Relaxed structures: amorphous Al66Y34 oxide

A learned potential made each cell by melting and quenching, and set its density. DFT then relaxed only the atoms.

A cell of the glass (Al21O48Y11), relaxed in r2SCAN:
80
Lattice="10.0049 0 0 0 10.0049 0 0 0 10.0049" pbc="T T T"
O 0.648 2.318 0.065
Y 8.567 3.376 0.158
O 4.284 1.403 0.276
O 8.118 1.082 0.403
Al 6.239 1.274 0.37
O 6.478 3.011 0.723
Y 4.404 3.717 0.862
O 0.575 9.658 1.168
Al 7.299 6.303 1.435
O 6.084 7.573 1.415
O 3.403 8.746 1.434
O 3.738 5.754 1.547
O 1.235 6.759 1.605
Al 4.131 0.346 1.717
Al 1.708 8.48 1.827
O 5.92 0.355 1.921
O 8.743 7.202 1.927
Y 7.841 9.285 1.89
Y 0.82 1.82 2.234
O 9.015 3.119 2.339
O 2.389 3.498 2.373
Al 2.202 5.322 2.5
O 6.662 5.299 2.706
O 2.946 0.979 2.871
O 4.912 3.062 3.017
Al 9.949 6.832 3.176
Y 7.031 3.216 3.309
O 0.556 5.192 3.345
Y 4.95 6.682 3.365
O 1.163 8.276 3.554
Al 3.415 2.537 3.655
O 3.008 5.698 4.063
O 8.176 9.773 4.202
O 0.532 2.367 4.504
Al 9.921 4.021 4.473
O 8.986 6.97 4.685
O 4.053 8.291 4.697
Al 2.381 8.616 4.829
O 8.271 4.406 5.019
O 6.25 7.103 5.207
O 7.013 2.154 5.356
O 3.176 2.332 5.379
Al 7.227 0.436 5.542
Al 7.662 6.053 5.568
O 1.559 9.967 5.581
Al 2.304 5.615 5.679
Al 1.59 1.726 5.789
Y 9.661 8.702 5.773
O 0.783 4.647 6.005
O 1.764 7.334 5.999
Al 5.139 8.171 6.211
O 5.717 9.855 6.211
Al 6.954 3.298 6.697
O 6.484 5.022 6.763
O 3.576 5.434 6.793
O 8.209 9.852 7.024
Al 9.521 4.665 7.286
O 8.591 6.213 7.293
O 1.294 1.92 7.539
O 5.425 2.865 7.54
O 3.772 8.674 7.486
Y 4.392 0.974 7.716
O 8.402 3.331 7.745
Al 2.195 7.923 7.654
Al 4.451 4.372 7.811
O 6.213 7.608 7.94
O 0.619 8.652 7.985
Al 6.869 5.941 8.286
Al 7.188 9.05 8.309
Al 1.513 3.199 8.782
O 0.42 4.658 8.815
O 6.076 0.242 8.922
O 3.201 3.58 8.892
Y 9.838 0.391 9.081
O 5.291 5.323 9.114
O 2.248 7.024 9.129
O 8.399 8.59 9.517
Y 9.998 6.929 9.587
O 7.859 5.647 9.864
Y 4.289 7.213 9.89

A cell of the glass (Al21O48Y11), relaxed in r2SCAN:
80
Lattice="10.0049 0 0 0 10.0049 0 0 0 10.0049" pbc="T T T"
Y 0.827 3.734 0.041
Al 4.793 4.737 0.063
O 1.326 5.968 0.226
O 6.503 4.265 0.299
Al 0.189 8.382 0.291
O 8.747 2.205 0.362
Y 8.174 5.886 0.428
O 4.63 6.455 0.62
O 9.15 9.731 0.764
O 3.691 3.766 1.006
O 6.121 8.595 0.951
Al 5.56 0.246 1.284
O 3.793 0.167 1.373
O 1.224 1.724 1.425
O 1.735 8.34 1.459
Al 9.491 1.21 1.636
O 9.467 4.418 1.655
O 9.49 7.279 1.729
Al 1.188 6.654 1.88
Al 5.109 6.777 2.304
O 6.847 6.521 2.523
Al 2.917 9.114 2.513
Al 4.277 3.67 2.644
Y 7.891 8.685 2.67
O 6.371 0.401 2.84
O 5.912 3.149 2.983
O 1.69 5.352 3.016
Al 1.816 1.84 3.08
Al 0.183 4.435 3.235
O 3.953 7.84 3.171
O 9.202 0.753 3.312
O 4.617 5.328 3.266
O 3.352 2.505 3.562
O 2.321 0.263 3.842
O 0.583 2.843 3.878
Al 6.341 1.755 3.956
Y 6.896 4.803 4.144
O 1.125 7.571 4.182
O 9.103 5.332 4.26
O 7.698 2.58 4.688
Y 3.113 6.207 4.669
Al 9.559 6.947 4.734
O 8.135 7.964 4.682
Al 9.32 1.925 4.856
Al 3.513 1.324 5.119
O 5.269 1.438 5.334
Y 1.287 9.087 5.777
O 4.282 4.738 5.975
O 2.551 2.475 6.077
O 0.088 0.883 6.152
O 3.394 9.818 6.228
O 9.545 3.311 6.326
O 5.267 7.288 6.329
O 7.098 5.109 6.507
O 9.827 7.24 6.457
O 2.562 7.327 6.708
Al 1.057 2.717 6.976
Al 3.993 8.325 6.966
Al 5.453 5.654 7.129
Y 7.71 7.676 7.057
Al 3.498 3.668 7.278
Al 8.27 3.983 7.323
Y 5.772 1.099 7.57
O 7.46 9.71 7.574
O 1.825 4.261 7.746
O 7.374 2.615 8.074
Y 0.962 6.353 8.103
O 3.944 2.123 8.209
O 4.506 4.781 8.367
Y 9.192 0.616 8.557
O 0.982 1.958 8.597
O 6.397 6.71 8.62
O 4.43 8.898 8.605
O 9.167 4.726 8.687
O 1.076 9.23 8.879
O 9.139 7.482 9.099
Y 2.725 0.667 9.397
Al 5.377 7.741 9.611
Al 7.125 2.694 9.879
O 6.068 1.3 9.998

A cell of the glass (Al21O48Y11), relaxed in r2SCAN:
80
Lattice="10.0049 0 0 0 10.0049 0 0 0 10.0049" pbc="T T T"
O 3.485 7.152 0.322
O 5.502 5.433 0.517
O 6.244 9.274 0.596
O 1.324 8.488 0.67
O 3.474 0.413 0.809
O 0.709 5.101 0.792
Y 8.678 8.592 1.262
Y 5.483 1.316 1.591
O 9.473 2.468 1.623
O 3.553 3.098 1.569
Al 2.154 9.698 1.698
Al 4.759 4.449 1.8
Y 5.188 7.708 1.786
Y 1.855 6.668 2.035
Al 0.084 4.063 2.066
O 5.986 3.356 2.327
O 1.389 1.119 2.395
O 7.195 7.249 2.458
O 8.557 4.673 2.662
Al 2.516 2.385 2.824
O 9.868 7.056 2.831
O 7.462 1.141 2.95
O 2.881 8.58 2.924
Al 9.546 1.235 2.951
O 4.226 5.715 3.008
O 9.545 9.527 3.127
O 5.243 9.612 3.239
O 1.475 3.847 3.27
Al 8.352 6.267 3.326
Y 7.399 3.242 3.979
O 3.371 1.337 4.082
Al 6.556 0.311 4.229
Al 3.707 9.464 4.266
O 9.505 2.221 4.379
Al 4.643 5.338 4.762
Y 9.598 8.286 4.92
O 3.592 3.857 5.035
Al 1.832 4.434 4.958
O 6.304 4.954 4.992
O 1.695 6.179 4.964
O 8.506 6.357 5.084
O 5.934 1.81 5.181
O 7.491 9.194 5.161
Al 4.194 2.191 5.424
O 2.408 8.85 5.656
O 4.789 9.3 5.77
Al 9.66 2.653 6.057
O 4.167 6.396 6.087
O 8.133 3.553 6.172
Al 2.567 7.112 6.164
O 1.01 3.734 6.319
Al 7.503 5.322 6.419
Al 6.387 8.754 6.463
O 3.611 1.51 6.94
Al 3.328 9.748 6.999
O 9.4 1.325 7.145
O 6.894 7.193 7.143
O 9.541 8.483 7.276
Y 7.013 2.241 7.665
O 6.672 9.946 7.727
O 8.923 5.581 7.776
O 6.361 4.623 7.884
O 2.228 6.946 7.928
Al 8.491 7.284 7.996
Al 0.057 9.983 8.073
O 1.865 9.789 8.229
O 4.178 8.921 8.403
Y 1.049 4.751 8.511
Y 4.491 5.861 8.451
O 3.18 4.234 8.617
Al 5.581 9.832 9.075
Y 3.106 2.103 9.175
O 0.994 2.65 9.247
Al 2.539 8.279 9.23
O 5.404 1.602 9.347
O 8.171 2.982 9.329
O 9.353 0.285 9.703
O 8.261 7.17 9.714
Y 7.553 5.025 9.771
Al 9.511 2.03 9.912

A cell of the glass (Al21O48Y11), relaxed in r2SCAN:
80
Lattice="10.0049 0 0 0 10.0049 0 0 0 10.0049" pbc="T T T"
O 2.462 5.889 0.015
Al 4.648 2.132 0.226
Al 1.518 7.301 0.525
O 3.413 1.021 0.727
Y 1.128 0.617 0.758
O 8.901 1.23 0.835
Al 2.849 4.401 0.758
Al 3.912 9.317 0.837
O 1.269 3.599 0.903
O 9.79 8.774 1.036
Al 8.163 9.5 1.208
O 2.393 8.637 1.289
O 5.886 2.143 1.524
Y 6.315 4.409 1.505
O 0.408 6.391 1.65
Al 0.114 4.66 1.748
O 8.47 4.038 1.899
O 7.718 7.813 2.038
O 5.221 9.297 2.049
O 3.451 4.074 2.424
O 5.292 6.25 2.502
Al 9.469 7.632 2.585
Al 5.966 0.812 2.698
Al 6.068 7.828 2.696
O 7.662 0.342 2.808
O 1.189 1.545 2.856
Y 9.028 2.184 2.972
Al 2.138 3.072 3.195
O 0.678 4.119 3.391
Al 4.334 5.167 3.721
O 5.899 4.114 3.822
O 0.146 8.843 3.807
O 9.331 6.478 4.09
O 2.646 5.741 4.238
O 5.735 1.201 4.368
O 6.345 8.124 4.375
Y 1.859 0.184 4.643
O 2.982 2.539 4.616
Al 0.826 5.466 4.639
O 8.009 2.626 5.028
Al 6.177 2.808 4.95
Y 7.14 6.283 5.158
O 4.841 5.87 5.389
Al 9.949 7.951 5.355
O 3.154 8.602 5.371
Y 7.231 9.755 5.492
Al 3.202 6.851 5.56
O 0.887 1.821 5.916
O 1.195 6.818 5.886
O 0.235 4.531 6.008
O 8.372 7.883 6.196
Al 2.469 2.561 6.297
Al 8.845 3.583 6.343
O 0.603 9.321 6.401
O 5.468 2.8 6.55
O 7.535 4.789 6.739
O 3.258 1.072 6.974
O 5.722 9.613 7.086
Al 0.023 1.067 7.243
Al 4.971 1.241 7.267
O 2.762 3.93 7.328
O 3.311 6.64 7.341
O 8.354 0.431 7.354
Y 4.696 4.904 7.606
Y 2.669 8.9 7.614
O 9.264 2.726 7.809
Y 1.282 5.607 7.852
O 6.377 6.845 8.218
Al 7.628 5.549 8.374
Y 9.225 8.47 8.367
O 9.198 6.199 8.617
Al 5.979 8.571 8.571
O 0.854 0.441 8.668
O 1.235 7.763 8.839
O 5.543 1.547 8.89
Y 7.737 1.944 9.117
O 4.382 8.751 9.276
O 6.984 4.263 9.393
O 7.322 9.24 9.62
O 4.281 3.817 9.917

A cell of the glass (Al21O48Y11), relaxed in r2SCAN:
80
Lattice="10.0049 0 0 0 10.0049 0 0 0 10.0049" pbc="T T T"
Al 6.417 8.612 0.01
O 6.104 6.862 0.066
O 9.699 7.129 0.162
O 0.562 1.141 0.339
O 8.053 9.256 0.329
Y 2.029 7.066 0.63
Y 3.769 0.153 0.73
Y 7.822 5.199 0.792
O 5.245 1.865 0.916
O 1.62 3.849 0.985
Y 3.857 3.612 1.503
Al 9.117 8.167 1.547
O 5.67 9.091 1.584
Y 7.192 0.92 1.72
O 1.995 9.098 1.885
Al 1.034 0.729 2.035
O 2.751 1.547 2.164
O 9.246 4.564 2.296
O 3.539 5.952 2.252
O 7.857 7.099 2.263
Al 0.731 3.718 2.496
O 0.474 7.191 2.546
O 6.423 4.863 2.57
Y 5.63 7.004 2.551
O 9.499 9.701 2.551
O 0.404 2.119 3.079
O 7.365 2.133 3.496
O 4.488 3.155 3.502
Al 1.222 8.481 3.534
Al 6.217 3.489 3.675
O 1.709 4.523 3.814
Y 9.16 6.025 3.909
Al 3.027 5.844 4.048
O 4.625 9.355 4.195
Y 3.399 1.354 4.335
O 2.545 7.547 4.35
O 1.49 0.007 4.489
Y 9.283 1.04 4.649
O 4.797 6.437 4.65
O 9.881 7.956 5.021
O 7.619 9.572 5.087
O 7.503 6.672 5.315
Al 4.086 8.007 5.283
Al 5.928 9.856 5.331
O 6.352 4.107 5.367
O 5.477 1.497 5.544
Al 1.622 4.022 5.591
Al 6.055 5.804 5.809
O 9.912 4.232 5.892
Al 8.306 8.147 5.883
O 2.688 5.344 5.968
O 2.591 2.64 6.094
Al 6.27 2.728 6.49
O 5.426 8.63 6.466
Y 1.259 8.933 6.573
O 9.893 0.557 6.73
O 3.254 7.766 6.863
O 3.24 0.286 7.135
O 7.883 2.589 7.14
Al 9.121 3.857 7.45
O 5.482 5.81 7.397
Al 3.444 1.977 7.545
Al 2.703 6.223 7.503
O 8.746 8.161 7.573
O 5.168 2.566 7.878
O 1.092 6.798 7.891
Al 4.224 8.972 7.883
Al 9.446 6.809 8.45
O 0.215 2.946 8.461
O 8.61 5.242 8.457
Y 8.977 0.953 8.666
O 5.495 9.635 8.96
O 3.362 5.749 9.095
Al 5.141 5.716 9.052
O 2.948 2.191 9.225
O 3.167 8.527 9.392
Al 5.956 2.622 9.488
Al 1.334 2.622 9.734
O 7.604 2.193 9.93
O 5.689 4.301 9.946

A cell of the glass (Al21O48Y11), relaxed in r2SCAN:
80
Lattice="10.0049 0 0 0 10.0049 0 0 0 10.0049" pbc="T T T"
O 1.571 0.984 0.238
O 1.403 8.24 0.228
O 6.601 0.921 0.287
Al 3.391 4.134 0.34
Al 7.947 6.993 0.333
O 9.622 6.169 0.374
O 4.127 2.531 0.482
O 4.059 8.421 0.468
O 1.63 3.892 0.583
O 8.046 8.791 0.79
O 4.354 5.455 1.017
Al 0.671 5.155 1.377
O 6.599 6.857 1.526
Al 2.708 7.902 1.623
Y 8.058 2.59 1.674
Y 9.936 9.242 1.943
O 1.826 6.339 2.047
Y 5.709 9.168 2.11
Y 2.291 1.745 2.22
O 6.426 3.884 2.159
Al 5.687 5.499 2.178
O 9.472 4.368 2.393
O 9.83 1.454 2.61
O 1.979 9.316 2.623
O 4.181 0.666 2.936
O 4.015 7.882 2.976
O 3.163 3.571 3.118
O 6.955 1.279 3.164
O 9.174 7.893 3.296
Y 5.128 2.721 3.563
O 5.083 5.492 3.862
Y 2.83 5.73 3.931
Al 9.156 4.869 4.002
Al 3.167 9.141 3.99
O 6.635 8.801 4.32
Al 9.903 1.752 4.38
O 7.669 5.767 4.411
Al 7.969 7.563 4.443
O 1.601 1.581 4.646
Al 7.287 0.462 4.661
O 9.208 3.291 4.99
O 0.487 5.443 4.991
O 2.379 7.846 5.013
O 8.981 0.465 5.16
Al 6.122 5.295 5.278
O 3.707 0.009 5.487
O 5.899 3.58 5.567
O 6.298 0.975 6.006
Al 2.603 1.256 6.04
O 3.029 5.542 6.173
O 8.286 7.809 6.154
Al 9.933 4.399 6.298
O 3.616 2.667 6.543
O 6.077 6.436 6.645
Al 2.535 7.183 6.6
Y 5.415 8.974 6.579
Al 5.442 2.331 6.801
Y 9.76 9.23 6.903
Al 2.87 4.162 7.2
O 1.139 3.681 7.338
O 8.521 4.971 7.254
O 1.571 0.646 7.369
Al 7.691 6.741 7.481
O 1.116 7.418 7.602
O 3.732 7.955 7.665
O 4.693 0.884 8.159
O 6.187 3.068 8.315
O 8.891 0.459 8.488
O 6.434 8.519 8.494
Al 7.592 4.174 8.599
O 8.797 7.663 8.641
O 3.552 4.771 8.687
Y 0.435 2.145 8.903
Y 2.895 9.694 9.027
O 7.061 5.827 9.126
Y 4.899 6.698 9.167
Al 0.414 7.242 9.192
Al 7.538 9.676 9.333
Al 5.379 1.879 9.459
O 8.641 3.244 9.635
